Relaxed point defects in SrCa3Se4 (P-3m1)

Each is one defect in a periodic cell, named by the atoms that it adds and removes. Nearby atoms may have rearranged, and its site needn't be the most stable one. Unless it was free, the lattice is the bulk crystal's, which may come from another functional.

Se in place of one Ca atom (Ca20Se29Sr7, charge -1, atomic moments summing to 0.6 μB), relaxed in r2SCAN+rVV10:
56
Lattice="8.3309 7.2147 0 -2.0827 10.8221 0 0 0 14.5114" pbc="T T T"
Sr -0.01 7.239 0.01
Sr 4.214 7.234 0.011
Sr 2.074 10.838 0.026
Sr 6.286 10.809 0.006
Sr 4.2 14.466 0.013
Se 2.109 6.018 1.924
Se 4.182 9.644 1.941
Se 2.11 13.249 1.918
Se 6.266 13.238 1.934
Se 0.027 2.405 1.953
Se 6.284 6.037 1.965
Se 0.006 9.636 1.966
Ca 2.108 3.596 3.706
Ca 0.064 7.208 3.685
Ca 4.168 7.225 3.692
Ca 2.107 10.851 3.718
Ca 6.273 10.886 3.69
Ca 4.16 14.428 3.693
Ca -2.022 10.856 3.863
Se 6.173 8.514 5.365
Se 0.099 12.072 5.418
Se 6.284 15.517 5.365
Se 0.024 4.83 5.475
Se 4.153 4.818 5.465
Se 2.096 8.419 5.474
Se 4.189 12.031 5.493
Ca 4.193 7.201 7.24
Ca 4.156 14.454 7.24
Ca 2.046 3.536 7.25
Ca 0.002 7.277 7.264
Ca 2.02 10.823 7.255
Ca 6.304 10.801 7.259
Se 7.13 6.507 7.373
Se 2.101 6.024 9.018
Se 4.213 9.626 9.023
Se 2.1 13.219 9.038
Se 6.239 13.263 9.022
Se 0.015 2.542 9.099
Se 0.127 9.561 9.102
Se 6.079 5.925 9.449
Ca -1.993 10.873 10.583
Ca 2.093 3.645 10.795
Ca 0.005 7.227 10.806
Ca 2.09 10.814 10.807
Ca 6.296 10.825 10.811
Ca 4.039 7.341 10.873
Ca 4.197 14.269 10.876
Se 0.018 12.04 12.548
Se 6.258 15.646 12.549
Se 0.022 4.841 12.592
Se 4.199 4.833 12.552
Se 2.063 8.442 12.632
Se 6.274 8.427 12.553
Se 4.18 11.984 12.611
Sr 2.099 3.615 14.499
Sr -2.064 10.83 14.491

Se in place of one Ca atom (Ca20Se29Sr7, charge -3, atomic moments summing to 0.6 μB), loosely relaxed in r2SCAN+rVV10:
56
Lattice="8.3309 7.2147 0 -2.0827 10.8221 0 0 0 14.5114" pbc="T T T"
Sr 2.073 3.548 0.003
Sr 6.287 10.776 -0.001
Sr 4.207 14.447 0.007
Se 4.166 9.608 1.839
Se 2.041 5.976 1.89
Se 2.129 13.213 1.898
Se 6.252 13.217 1.906
Se 0.021 2.365 1.98
Se 6.264 6 1.952
Se -0.012 9.62 1.97
Ca 4.062 7.115 3.621
Ca 2.141 3.585 3.7
Ca -0.03 7.21 3.708
Ca 2.194 10.753 3.664
Ca 6.242 10.864 3.66
Ca 4.174 14.421 3.724
Ca 0.001 0.083 4.27
Se 5.861 8.525 5.122
Se 0.356 12.073 5.281
Se 0.031 4.762 5.442
Se 6.243 15.469 5.444
Se 4.168 4.795 5.48
Se 2.053 8.351 5.463
Se 4.222 11.998 5.493
Ca 4.352 7.196 7.233
Ca 2.074 10.755 7.23
Ca 1.883 3.297 7.264
Ca -0.011 7.203 7.256
Se 7.93 8.251 7.334
Ca 6.363 10.612 7.255
Ca 4.17 14.416 7.259
Se 2.119 5.994 8.989
Se 2.066 13.137 9.034
Se 6.224 13.21 9.035
Se 0.145 9.501 9.072
Se 4.202 9.597 9.05
Se 6.026 5.792 9.164
Se 0.068 2.851 9.472
Ca 8.276 7.268 10.226
Ca 0.021 7.173 10.782
Ca 4.15 7.194 10.794
Ca 2.053 10.771 10.799
Ca 4.171 14.369 10.83
Ca 2.246 3.691 10.876
Ca 6.172 10.88 10.872
Se 6.265 8.401 12.531
Se -0.007 12.004 12.539
Se 6.258 15.64 12.523
Se 0.019 4.835 12.646
Se 4.207 4.811 12.646
Se 2.095 8.384 12.584
Se 4.135 12.008 12.614
Sr 4.207 7.209 14.498
Sr -0.014 7.251 14.503
Sr 2.036 10.807 14.5
Sr 6.249 18.025 14.502

Sr in place of one Se atom (Ca21Se27Sr8, charge +2), loosely relaxed in r2SCAN+rVV10:
56
Lattice="8.3309 7.2147 0 -2.0827 10.8221 0 0 0 14.5114" pbc="T T T"
Sr 2.077 3.599 0.008
Sr 4.164 7.244 0.042
Sr 2.041 10.79 0.028
Sr 6.239 18.015 0.014
Sr 4.204 14.425 0.063
Se -0.003 2.405 1.941
Se -0.022 9.551 1.937
Se 4.177 9.65 1.949
Se 2.068 13.218 1.941
Se 2.075 5.988 1.956
Se 6.249 6.019 1.951
Se 6.296 13.186 1.958
Ca 2.071 3.585 3.672
Ca 0.016 7.18 3.709
Ca 4.169 7.243 3.668
Ca 2.04 10.791 3.668
Ca 6.268 10.806 3.693
Ca 4.197 14.427 3.652
Ca 6.245 18.011 3.678
Se 4.278 4.85 5.385
Se -0.019 11.991 5.449
Se 4.037 12.064 5.405
Se 2.089 8.375 5.482
Se 6.232 8.39 5.458
Se 6.284 15.619 5.474
Se 0.001 4.654 5.746
Ca 2.542 3.509 7.053
Ca 5.784 10.728 7.072
Ca 0.017 7.24 7.216
Ca 4.192 7.17 7.22
Ca 8.304 7.218 7.25
Ca 1.966 10.758 7.23
Ca 4.249 14.45 7.212
Sr 0.015 3.897 9.043
Se 2.153 5.894 9.022
Se 6.252 5.984 9.022
Se 4.01 9.53 9.022
Se -0.066 9.573 9.02
Se 6.222 13.12 9.021
Se 2.222 13.17 9.024
Ca 0.021 7.245 10.825
Ca 4.193 7.175 10.825
Ca 8.304 7.212 10.79
Ca 1.961 10.759 10.814
Ca 4.256 14.452 10.832
Ca 2.559 3.52 10.995
Ca 5.769 10.732 10.978
Se 0.002 4.655 12.281
Se 2.092 8.375 12.548
Se 6.233 8.391 12.57
Se -0.027 11.996 12.573
Se 4.023 12.079 12.625
Se 6.288 15.618 12.559
Se 4.295 4.86 12.652
Sr 0.017 7.151 14.486
Sr 6.259 10.819 14.503

Sr in place of one Se atom (Ca21Se27Sr8, charge +4), loosely relaxed in r2SCAN+rVV10:
56
Lattice="8.3309 7.2147 0 -2.0827 10.8221 0 0 0 14.5114" pbc="T T T"
Sr 2.088 3.606 0.021
Sr 0.047 7.156 0.003
Sr 8.313 7.202 0.019
Sr 4.192 7.286 0.045
Sr 2 10.797 0.034
Sr 6.252 10.83 0.016
Sr 4.193 14.437 0.1
Se 0.002 2.413 1.94
Se -0.046 9.558 1.942
Se 4.162 9.678 1.948
Se 2.048 13.218 1.943
Se 2.106 5.997 1.96
Se 6.256 6.048 1.954
Se 6.315 13.195 1.963
Ca 4.189 14.438 3.617
Ca 2.083 3.588 3.653
Ca 0.049 7.194 3.682
Ca 8.319 7.211 3.663
Ca 4.19 7.286 3.664
Ca 2.006 10.799 3.661
Ca 6.258 10.81 3.664
Se 4.325 4.911 5.358
Se 3.973 12.106 5.378
Se 6.291 15.529 5.429
Se 2.096 8.391 5.496
Se 6.278 8.44 5.53
Se -0.065 12.021 5.531
Se 0 4.592 5.883
Ca 2.598 3.62 6.987
Ca 5.72 10.841 7.008
Ca 6.223 17.799 7.104
Ca 4.216 7.217 7.21
Ca 0.039 7.259 7.199
Ca 1.97 10.782 7.225
Ca 4.218 14.458 7.192
Sr 0.016 3.935 9.015
Se 2.152 5.888 9.023
Se 6.294 6.037 9.02
Se -0.082 9.632 9.021
Se 4.125 9.572 9.025
Se 6.199 13.089 9.023
Se 2.096 13.195 9.025
Ca 4.217 7.22 10.837
Ca 0.039 7.259 10.844
Ca 1.969 10.779 10.822
Ca 4.215 14.46 10.851
Ca 6.22 17.793 10.939
Ca 5.726 10.843 11.039
Ca 2.595 3.627 11.062
Se 0 4.6 12.158
Se 2.098 8.386 12.535
Se 6.281 8.442 12.499
Se -0.073 12.023 12.489
Se 6.291 15.517 12.606
Se 4.335 4.919 12.678
Se 3.967 12.114 12.652

Sr in place of one Se atom (Ca21Se27Sr8, charge +3, atomic moments summing to 0.2 μB), loosely relaxed in r2SCAN+rVV10:
56
Lattice="8.3309 7.2147 0 -2.0827 10.8221 0 0 0 14.5114" pbc="T T T"
Sr 2.076 3.606 0.014
Sr 8.318 7.207 0.022
Sr 4.173 7.264 0.045
Sr 2.029 10.799 0.032
Sr 6.26 10.826 0.008
Sr 4.2 14.433 0.078
Se 0.002 2.416 1.946
Se -0.031 9.561 1.939
Se 4.172 9.665 1.95
Se 2.055 13.226 1.944
Se 2.086 5.992 1.961
Se 6.252 6.034 1.953
Se 6.305 13.194 1.962
Ca 4.197 14.435 3.636
Ca 2.076 3.591 3.667
Ca 0.027 7.199 3.693
Ca 4.176 7.265 3.665
Ca 2.029 10.8 3.664
Ca 6.263 10.812 3.679
Ca 6.241 18.028 3.673
Se 4.295 4.876 5.368
Se 4.019 12.083 5.396
Se 2.091 8.385 5.485
Se 6.247 8.413 5.482
Se -0.031 12.004 5.481
Se 6.285 15.604 5.463
Se -0.003 4.631 5.827
Ca 2.563 3.556 7.011
Ca 5.76 10.771 7.042
Ca 4.203 7.19 7.211
Ca 0.025 7.273 7.206
Ca 1.977 10.77 7.228
Ca 4.23 14.462 7.2
Ca 6.221 17.969 7.2
Sr 0.02 3.981 9.011
Se 2.172 5.897 9.021
Se 6.266 6.009 9.02
Se -0.066 9.608 9.021
Se 4.071 9.551 9.025
Se 6.188 13.108 9.023
Se 2.148 13.188 9.023
Ca 4.203 7.194 10.835
Ca 0.027 7.272 10.831
Ca 1.977 10.772 10.818
Ca 4.228 14.464 10.843
Ca 6.219 17.969 10.837
Ca 2.558 3.565 11.032
Ca 5.768 10.774 11.008
Se -0.002 4.64 12.215
Se 2.092 8.384 12.544
Se 6.249 8.414 12.549
Se -0.039 12.008 12.542
Se 4.014 12.092 12.634
Se 6.287 15.601 12.568
Se 4.302 4.882 12.665
Sr 0.028 7.156 14.5

Sr in place of one Se atom (Ca21Se27Sr8, charge +1, atomic moments summing to 0.4 μB), relaxed in r2SCAN+rVV10:
56
Lattice="8.3309 7.2147 0 -2.0827 10.8221 0 0 0 14.5114" pbc="T T T"
Sr 4.165 7.234 0.033
Sr 2.046 10.79 0.028
Sr 4.198 14.426 0.05
Se 0.001 2.4 1.939
Se 2.072 5.99 1.946
Se 6.251 6.015 1.945
Se -0.022 9.555 1.935
Se 4.174 9.634 1.942
Se 2.075 13.218 1.937
Se 6.286 13.189 1.95
Ca 2.079 3.589 3.678
Ca 0.01 7.172 3.71
Ca 4.166 7.234 3.669
Ca 2.049 10.79 3.664
Ca 6.259 10.805 3.693
Ca 4.195 14.426 3.657
Ca 6.245 18.011 3.686
Se 4.275 4.843 5.386
Se -0.002 11.999 5.445
Se 4.048 12.059 5.404
Se 2.083 8.377 5.469
Se 6.219 8.399 5.455
Se 6.282 15.607 5.463
Se 0 4.664 5.705
Ca 2.523 3.539 7.101
Ca 5.81 10.754 7.117
Ca 0.015 7.23 7.241
Ca 4.173 7.163 7.234
Ca 8.307 7.214 7.238
Ca 1.987 10.761 7.236
Ca 4.253 14.442 7.229
Sr 0.009 3.784 9.037
Se 2.128 5.94 9.026
Se 6.248 5.99 9.026
Se 4.014 9.526 9.025
Se -0.056 9.584 9.025
Se 2.228 13.161 9.027
Se 6.241 13.182 9.026
Ca 0.017 7.232 10.809
Ca 4.173 7.166 10.818
Ca 8.305 7.207 10.811
Ca 1.981 10.759 10.816
Ca 4.256 14.446 10.827
Ca 2.529 3.546 10.949
Ca 5.799 10.759 10.933
Se 0.003 4.664 12.324
Se 2.085 8.375 12.565
Se 6.219 8.401 12.573
Se -0.011 12.004 12.577
Se 4.037 12.069 12.631
Se 6.286 15.605 12.573
Se 4.286 4.851 12.65
Sr 2.085 3.597 14.509
Sr 0.008 7.154 14.484
Sr 6.253 10.812 14.496
Sr 6.24 18.014 14.508

Ca in place of one Se atom (Ca22Se27Sr7, charge +2), loosely relaxed in r2SCAN+rVV10:
56
Lattice="8.3309 7.2147 0 -2.0827 10.8221 0 0 0 14.5114" pbc="T T T"
Sr 4.156 7.223 0.029
Sr 2.059 10.796 0.024
Sr 4.186 14.421 0.044
Sr 6.241 18.017 0.018
Se -0.001 2.412 1.948
Se 6.244 6.011 1.95
Se -0.017 9.558 1.938
Se 4.181 9.632 1.946
Se 2.059 13.224 1.942
Se 2.062 5.984 1.96
Se 6.29 13.194 1.958
Ca 2.07 3.585 3.69
Ca 0.005 7.197 3.711
Ca 4.164 7.229 3.674
Ca 2.057 10.796 3.669
Ca 6.26 10.808 3.696
Ca 4.183 14.425 3.661
Ca 6.242 18.014 3.679
Se 4.244 4.832 5.408
Se -0.009 11.979 5.447
Se 4.073 12.053 5.427
Se 2.091 8.385 5.479
Se 6.228 8.384 5.451
Se 6.266 15.643 5.48
Se -0.008 4.677 5.787
Ca 2.474 3.475 7.089
Ca 5.847 10.696 7.103
Ca 4.189 7.168 7.216
Ca 0.004 7.309 7.208
Ca 2.005 10.772 7.232
Ca 4.228 14.463 7.214
Ca 8.302 7.28 7.256
Ca 0.005 4.187 8.995
Se 2.142 5.925 9.023
Se 6.26 6.017 9.025
Se 4.029 9.52 9.026
Se -0.062 9.634 9.025
Se 2.217 13.175 9.027
Se 6.216 13.16 9.024
Ca 4.188 7.169 10.839
Ca 0.007 7.303 10.838
Ca 8.302 7.276 10.795
Ca 2.006 10.774 10.822
Ca 4.226 14.462 10.838
Ca 5.862 10.698 10.942
Ca 2.459 3.484 10.955
Se -0.008 4.681 12.255
Se 4.245 4.831 12.625
Se 2.093 8.385 12.553
Se 6.23 8.384 12.586
Se -0.016 11.982 12.581
Se 4.074 12.056 12.601
Se 6.268 15.642 12.554
Sr 2.069 3.597 14.504
Sr 0.008 7.163 14.476
Sr 6.259 10.819 14.502

Ca in place of one Se atom (Ca22Se27Sr7, charge +4), loosely relaxed in r2SCAN+rVV10:
56
Lattice="8.3309 7.2147 0 -2.0827 10.8221 0 0 0 14.5114" pbc="T T T"
Sr 2.08 3.596 0.012
Sr 0.04 7.163 0.009
Sr 8.309 7.21 0.025
Sr 4.18 7.261 0.049
Sr 2.022 10.798 0.028
Sr 6.247 10.821 0.005
Sr 4.19 14.425 0.098
Se -0.004 2.423 1.949
Se -0.036 9.572 1.935
Se 4.168 9.664 1.946
Se 2.045 13.214 1.942
Se 2.085 5.982 1.963
Se 6.252 6.033 1.955
Se 6.315 13.182 1.966
Ca 4.185 14.425 3.621
Ca 2.091 3.573 3.666
Ca 0.039 7.227 3.664
Ca 8.315 7.213 3.661
Ca 4.181 7.26 3.661
Ca 2.026 10.798 3.664
Ca 6.238 10.798 3.677
Se 4.291 4.874 5.368
Se 4.01 12.085 5.39
Se 6.284 15.538 5.428
Se 2.089 8.376 5.482
Se 6.26 8.414 5.506
Se -0.045 11.998 5.509
Se -0.006 4.545 6.023
Ca 2.568 3.567 7.029
Ca 5.743 10.792 7.049
Ca 6.218 17.833 7.104
Ca 4.208 7.193 7.198
Ca 0.032 7.301 7.193
Ca 1.989 10.77 7.218
Ca 4.209 14.455 7.187
Ca 0.007 4.308 9.025
Se 2.181 5.914 9.024
Se 6.292 6.038 9.018
Se 4.101 9.538 9.026
Se -0.086 9.656 9.018
Se 6.163 13.132 9.025
Se 2.134 13.173 9.024
Ca 4.209 7.196 10.846
Ca 0.034 7.308 10.845
Ca 1.987 10.771 10.825
Ca 4.207 14.459 10.854
Ca 6.214 17.827 10.935
Ca 2.569 3.579 11.024
Ca 5.745 10.801 11.007
Se -0.005 4.575 12.049
Se 2.092 8.377 12.547
Se 6.264 8.419 12.52
Se -0.056 12.003 12.508
Se 3.999 12.099 12.642
Se 6.284 15.531 12.606
Se 4.305 4.883 12.668

Ca in place of one Se atom (Ca22Se27Sr7, charge +3, atomic moments summing to 0.2 μB), loosely relaxed in r2SCAN+rVV10:
56
Lattice="8.3309 7.2147 0 -2.0827 10.8221 0 0 0 14.5114" pbc="T T T"
Sr 2.069 3.594 0.007
Sr 4.167 7.239 0.044
Sr 2.043 10.791 0.029
Sr 6.255 10.816 0.002
Sr 6.237 18.02 0.031
Sr 4.188 14.422 0.071
Se -0.023 9.559 1.938
Se 4.176 9.645 1.948
Se 2.052 13.216 1.943
Se -0.003 2.412 1.951
Se 2.072 5.98 1.961
Se 6.248 6.018 1.954
Se 6.298 13.187 1.962
Ca 4.184 14.422 3.643
Ca 2.077 3.579 3.677
Ca 0.019 7.205 3.687
Ca 4.17 7.239 3.666
Ca 2.043 10.793 3.665
Ca 6.251 10.803 3.685
Ca 6.241 18.019 3.668
Se 4.26 4.844 5.39
Se 4.05 12.061 5.409
Se 2.09 8.38 5.477
Se 6.243 8.394 5.472
Se -0.024 11.987 5.474
Se 6.272 15.605 5.457
Se -0.007 4.634 5.889
Ca 2.504 3.516 7.058
Ca 5.811 10.738 7.072
Ca 4.197 7.177 7.205
Ca 0.015 7.321 7.197
Ca 2.007 10.771 7.223
Ca 4.215 14.457 7.199
Ca 6.219 17.975 7.183
Ca 0.004 4.274 9.004
Se 2.167 5.918 9.023
Se 6.274 6.025 9.021
Se 4.07 9.53 9.025
Se -0.068 9.651 9.021
Se 6.183 13.144 9.023
Se 2.171 13.177 9.025
Ca 4.198 7.181 10.842
Ca 0.017 7.32 10.839
Ca 2.006 10.773 10.824
Ca 4.213 14.46 10.845
Ca 6.217 17.974 10.858
Ca 2.496 3.526 10.99
Ca 5.822 10.741 10.974
Se -0.006 4.65 12.165
Se 4.266 4.849 12.645
Se 2.092 8.379 12.552
Se 6.245 8.396 12.561
Se -0.033 11.989 12.551
Se 4.048 12.071 12.619
Se 6.273 15.603 12.575
Sr 0.02 7.161 14.502

Ca in place of one Se atom (Ca22Se27Sr7, charge +1, atomic moments summing to 0.4 μB), relaxed in r2SCAN+rVV10:
56
Lattice="8.3309 7.2147 0 -2.0827 10.8221 0 0 0 14.5114" pbc="T T T"
Sr 4.156 7.212 0.035
Sr 2.069 10.794 0.034
Sr 4.185 14.423 0.039
Sr 6.239 18.011 0.016
Se 0 2.407 1.947
Se 2.058 5.988 1.949
Se 6.244 6.002 1.946
Se -0.012 9.56 1.936
Se 4.186 9.622 1.942
Se 2.063 13.226 1.938
Se 6.276 13.193 1.95
Ca 2.072 3.599 3.698
Ca -0.001 7.182 3.707
Ca 4.159 7.214 3.666
Ca 2.069 10.795 3.659
Ca 6.256 10.815 3.707
Ca 4.183 14.422 3.663
Ca 6.243 18.007 3.679
Se 4.249 4.824 5.408
Se 6.216 8.382 5.436
Se 0.003 11.981 5.426
Se 4.075 12.053 5.42
Se 2.086 8.386 5.456
Se 6.272 15.644 5.467
Se -0.009 4.688 5.754
Ca 2.489 3.451 7.156
Ca 4.17 7.156 7.218
Ca 0.007 7.315 7.22
Ca 5.834 10.68 7.167
Ca 2.01 10.773 7.233
Ca 4.247 14.463 7.22
Ca 8.303 7.325 7.261
Ca 0.003 4.172 8.99
Se 2.13 5.965 9.026
Se 6.257 6.028 9.025
Se 3.942 9.488 9.028
Se -0.072 9.65 9.027
Se 2.321 13.144 9.03
Se 6.239 13.214 9.026
Ca 4.169 7.157 10.838
Ca 0.005 7.305 10.828
Ca 8.296 7.32 10.79
Ca 2.007 10.775 10.823
Ca 4.241 14.462 10.838
Ca 2.462 3.463 10.889
Ca 5.847 10.683 10.883
Se -0.005 4.693 12.293
Se 4.248 4.824 12.626
Se 2.086 8.383 12.578
Se 6.214 8.379 12.6
Se -0.007 11.982 12.6
Se 4.074 12.059 12.615
Se 6.274 15.646 12.567
Sr 2.072 3.604 14.496
Sr -0.003 7.162 14.487
Sr 6.255 10.818 14.491

Se in place of one Ca atom (Ca47Se65Sr16, charge +2), relaxed in r2SCAN+rVV10:
128
Lattice="0 0 14.5114 16.6617 0 0 8.3309 14.4295 0" pbc="T T T"
Sr 0.002 0.001 0
Sr 4.167 0.002 0
Sr 8.333 0.001 0
Sr 12.5 0 0
Sr 2.084 3.608 0
Sr 6.246 3.607 0.013
Sr 10.421 3.605 0.014
Sr 14.581 3.607 -0.001
Sr 4.168 7.215 0
Sr 8.334 7.221 0.014
Sr 12.499 7.216 0
Sr 6.252 10.824 0
Sr 10.416 10.825 0
Se 8.333 2.402 1.95
Se 6.247 6.016 1.95
Se 14.586 6.014 1.94
Se 18.74 6.014 1.94
Se 12.503 9.625 1.94
Se 16.664 9.621 1.93
Se 20.827 9.625 1.94
Se 14.578 13.224 1.94
Se 18.749 13.222 1.94
Se 4.136 2.389 1.984
Se 12.531 2.386 1.985
Se 16.663 2.396 1.964
Se 10.42 6.015 1.95
Se 8.335 9.658 1.985
Se 10.408 13.233 1.964
Se 22.921 13.232 1.964
Ca 0.004 0.003 3.693
Ca 6.252 3.61 3.697
Ca 10.415 3.608 3.697
Ca 14.608 3.657 3.688
Ca 18.72 3.654 3.689
Ca 8.334 7.215 3.697
Ca 12.502 7.218 3.693
Ca 16.663 7.232 3.695
Ca 20.826 7.217 3.692
Ca 10.472 10.824 3.688
Ca 14.596 10.816 3.695
Ca 18.733 10.815 3.695
Ca 22.858 10.823 3.688
Ca 12.524 14.388 3.69
Ca 16.663 14.427 3.692
Ca 20.802 14.383 3.689
Se 6.232 1.205 5.472
Se 10.435 1.204 5.472
Se 4.159 4.794 5.472
Se 8.334 4.811 5.477
Se 12.507 4.793 5.472
Se 16.663 4.812 5.485
Se 6.262 8.434 5.472
Se 10.405 8.436 5.473
Se 14.576 8.416 5.48
Se 18.752 8.415 5.479
Se 12.499 12.027 5.486
Se 16.665 12.033 5.48
Se 20.83 12.025 5.486
Se 1.963 1.136 5.631
Se 14.706 1.133 5.637
Se 8.333 12.168 5.64
Ca 4.218 0.003 7.255
Ca 8.332 0.001 7.255
Ca 12.444 0 7.255
Ca 6.261 3.615 7.257
Ca 10.404 3.614 7.257
Ca 2.11 3.654 7.255
Ca 14.554 3.656 7.256
Ca 4.167 7.215 7.255
Ca 8.333 7.203 7.258
Ca 12.499 7.216 7.256
Ca 16.664 7.228 7.254
Ca 6.223 10.773 7.256
Ca 10.445 10.776 7.257
Ca 14.593 10.818 7.254
Ca 18.735 10.816 7.253
Se 24.988 14.425 7.255
Se 16.662 2.267 8.876
Se 10.293 13.295 8.878
Se 23.039 13.298 8.872
Se 4.167 2.406 9.024
Se 8.333 2.399 9.031
Se 12.498 2.404 9.025
Se 6.245 6.016 9.031
Se 10.422 6.016 9.031
Se 14.592 5.997 9.039
Se 18.736 5.997 9.039
Se 8.334 9.62 9.025
Se 12.491 9.638 9.039
Se 16.664 9.621 9.034
Se 20.838 9.638 9.039
Se 14.562 13.228 9.039
Se 18.766 13.226 9.039
Ca 0.004 0.002 10.818
Ca 4.194 0.047 10.821
Ca 8.333 0.004 10.819
Ca 12.47 0.047 10.823
Ca 2.137 3.608 10.821
Ca 6.264 3.617 10.816
Ca 10.402 3.616 10.816
Ca 14.528 3.607 10.822
Ca 4.171 7.214 10.819
Ca 8.335 7.2 10.816
Ca 12.496 7.214 10.819
Ca 16.664 7.217 10.814
Ca 6.279 10.773 10.824
Ca 10.39 10.778 10.823
Ca 14.583 10.823 10.814
Ca 18.746 10.822 10.815
Se 2.076 1.199 12.548
Se 14.59 1.197 12.547
Se 16.663 4.775 12.527
Se 8.334 12.036 12.547
Se 12.468 12.045 12.527
Se 20.863 12.043 12.526
Se 6.248 1.209 12.57
Se 10.418 1.208 12.571
Se 4.17 4.806 12.57
Se 8.334 4.811 12.581
Se 12.495 4.806 12.571
Se 6.257 8.417 12.571
Se 10.411 8.419 12.571
Se 14.578 8.417 12.561
Se 18.75 8.416 12.562
Se 16.665 12.03 12.561
Sr 16.663 7.211 14.498
Sr 14.578 10.826 14.498
Sr 18.752 10.825 14.498
